Relaxed structures: GaSb/In0.375Al0.4375Ga0.1875As0.4375Sb0.5625 on GaSb(001)

Each layer is strained to the substrate's lattice, and an alloy is one quasirandom cell.

A superlattice of the two layers (Al11As10Ga27In10Sb38), relaxed in r2SCAN:
96
Lattice="8.6394 0 0 0 8.6394 0 0 0 36.4629" pbc="T T T"
Ga 4.297 0.051 0.679
Ga 4.304 4.245 0.789
Ga 0.004 8.603 0.785
Ga 8.636 4.323 0.874
Sb 6.447 0.004 2.253
Sb 2.172 4.317 2.346
Sb 6.451 4.301 2.329
Sb 2.176 8.622 2.281
Ga 2.159 2.136 3.823
Ga 6.467 2.135 3.825
Ga 2.183 6.485 3.835
Ga 6.446 6.49 3.803
Sb 8.634 2.144 5.339
Sb 8.627 6.485 5.315
Sb 4.314 2.147 5.352
Sb 4.323 6.484 5.367
Ga 8.634 4.321 6.847
Ga 4.319 0 6.88
Ga 4.32 4.313 6.871
Ga 8.635 8.63 6.861
Sb 2.154 4.32 8.385
Sb 6.481 4.319 8.389
Sb 2.154 8.636 8.381
Sb 6.48 8.638 8.385
Ga 2.159 2.153 9.903
Ga 6.478 2.153 9.904
Ga 2.16 6.486 9.906
Ga 6.477 6.486 9.907
Sb 4.32 2.146 11.432
Sb 8.638 2.148 11.416
Sb 0 6.492 11.422
Sb 4.319 6.498 11.434
Ga 0 4.316 12.909
Ga 4.322 4.323 12.923
Ga -0.001 0.004 12.96
Ga 4.322 0.003 12.995
Sb 2.153 4.317 14.423
Sb 6.489 4.325 14.428
Sb 2.14 0.012 14.507
Sb 6.503 0.004 14.514
Ga 2.141 2.204 16.001
Ga 6.503 2.205 15.994
Ga 2.13 6.446 15.97
Ga 6.521 6.444 15.997
Sb 4.314 6.441 17.426
Sb 4.326 2.215 17.476
Sb 8.638 2.299 17.555
Sb 0.02 6.379 17.559
In 0.01 0.027 19.131
In 4.313 8.625 19.094
Al 0.016 4.337 19.276
In 4.31 4.357 19.263
As 2.062 4.327 20.733
As 6.585 4.407 20.671
Sb 2.18 0.024 20.846
Sb 6.465 8.571 20.824
Al 2.216 2.315 22.204
Al 6.522 6.322 22.218
Al 2.132 6.354 22.176
In 6.439 2.316 22.289
As 4.184 2.344 23.674
Sb 4.306 6.34 23.689
Sb 0.133 2.208 23.83
Sb 0.029 6.435 23.806
In 4.277 0.133 25.126
Ga 0.047 0.009 25.278
Al 4.178 4.207 25.27
Al 0.149 4.315 25.41
Sb 6.448 4.213 26.673
Sb 6.539 0.136 26.782
As 2.205 4.293 26.795
Sb 2.112 0.017 26.891
Al 2.243 6.324 28.222
Ga 2.142 2.295 28.304
In 6.404 6.447 28.297
Ga 6.511 2.239 28.375
As 4.305 2.213 29.613
As 0.025 2.341 29.728
As 4.187 6.413 29.689
Sb 0.12 6.333 29.805
In 4.233 0.013 31.058
In 0.068 0.136 31.163
In 4.287 4.29 31.26
Al 0.032 4.2 31.386
As 6.544 4.333 32.694
Sb 6.439 8.565 32.726
As 2.1 4.237 32.823
Sb 2.193 0.039 32.927
Al 6.495 6.327 34.144
Al 2.142 6.321 34.186
In 6.372 2.232 34.297
Al 2.264 2.28 34.354
Sb 4.326 6.409 35.695
Sb 8.627 6.42 35.735
Sb 0.066 2.181 35.832
As 4.231 2.202 35.842
